Relaxed surfaces of BaAu (Cmcm)

Miller indices refer to the conventional cell with roughly a = 4.5 Å, b = 12.1 Å, c = 5.0 Å. A slab's termination, or an adsorbate's site, needn't be the most stable one. Unless it was free, the lattice is the bulk crystal's, which may come from another functional.

A (010) slab (6 Au and 6 Ba atoms), relaxed in r2SCAN:
12
Lattice="4.4672 0 0 0 4.9827 0 0 0 31.1826" pbc="T T F"
Ba 0 1.246 7.866
Au 2.234 3.737 8.665
Au 2.234 1.246 10.439
Ba 0 3.737 11.166
Ba 2.234 1.246 13.949
Au 0 3.737 14.627
Au 0 1.246 16.555
Ba 2.234 3.737 17.234
Ba 0 1.246 20.017
Au 2.234 3.737 20.744
Au 2.234 1.246 22.518
Ba 0 3.737 23.317

A (111) slab (10 Au and 10 Ba atoms), relaxed in r2SCAN:
20
Lattice="6.4565 0 0 -1.5454 6.5112 0 0 0 29.7228" pbc="T T F"
Ba 1.514 3.189 8.041
Au 0.108 6.258 8.181
Ba 4.872 0.497 8.86
Au 4.774 3.924 9.018
Au 0.147 2.48 11.023
Ba -0.027 5.892 11.358
Ba 3.359 3.273 11.982
Au 4.763 0.17 12.178
Au 5.042 5.197 14.361
Ba -0.025 2.102 14.466
Ba 1.845 5.993 15.256
Au 3.234 2.898 15.362
Au 5.06 1.413 17.544
Ba 4.917 4.822 17.741
Ba 1.847 2.203 18.364
Au 1.673 5.614 18.7
Au 3.502 4.171 20.705
Ba 4.95 1.086 20.862
Au 1.713 1.837 21.542
Ba 0.306 4.906 21.682

A (150) slab (14 Au and 14 Ba atoms), relaxed in r2SCAN:
28
Lattice="4.9827 0 0 0 12.7053 0 0 0 30.2765" pbc="T T F"
Au 1.246 9.087 8.314
Ba 3.737 6.986 8.386
Ba 1.246 12.232 8.934
Au 3.737 10.149 9.667
Au 1.246 5.521 10.184
Ba 3.737 3.141 10.456
Ba 1.246 8.594 11.441
Au 3.737 6.316 11.76
Au 1.246 1.4 11.882
Ba 3.737 11.942 12.551
Ba 1.246 4.644 13.388
Au 3.737 2.436 13.806
Au 1.246 10.3 14.375
Ba 3.737 7.975 14.884
Ba 1.246 0.803 15.393
Au 3.737 11.184 15.901
Au 1.246 6.342 16.47
Ba 3.737 4.134 16.889
Ba 1.246 9.542 17.726
Au 3.737 7.378 18.394
Au 1.246 2.463 18.516
Ba 3.737 0.185 18.836
Ba 1.246 5.637 19.821
Au 3.737 3.258 20.093
Au 1.246 11.335 20.609
Ba 3.737 9.252 21.342
Ba 1.246 1.793 21.891
Au 3.737 12.397 21.962

A (101) slab (14 Au and 14 Ba atoms), relaxed in r2SCAN:
28
Lattice="6.6921 0 0 0 12.1157 0 0 0 25.7785" pbc="T T F"
Ba 2.181 7.618 7.91
Ba 5.527 10.556 7.91
Au 5.548 7.272 8.131
Au 2.202 10.902 8.131
Ba 1.074 1.644 9.527
Ba 4.42 4.414 9.527
Au 4.392 0.983 9.69
Au 1.046 5.074 9.69
Au 2.815 6.995 11.161
Au 6.161 11.178 11.161
Ba 6.146 7.709 11.266
Ba 2.8 10.465 11.266
Au 1.291 0.952 12.889
Ba 4.637 1.678 12.889
Ba 1.291 4.379 12.889
Au 4.637 5.106 12.889
Ba 3.129 7.709 14.513
Ba 6.475 10.465 14.513
Au 6.46 6.995 14.617
Au 3.113 11.178 14.617
Au 4.883 0.983 16.089
Au 1.537 5.074 16.089
Ba 1.509 1.644 16.252
Ba 4.855 4.414 16.252
Au 3.727 7.272 17.648
Au 0.381 10.902 17.648
Ba 0.402 7.618 17.869
Ba 3.748 10.556 17.869
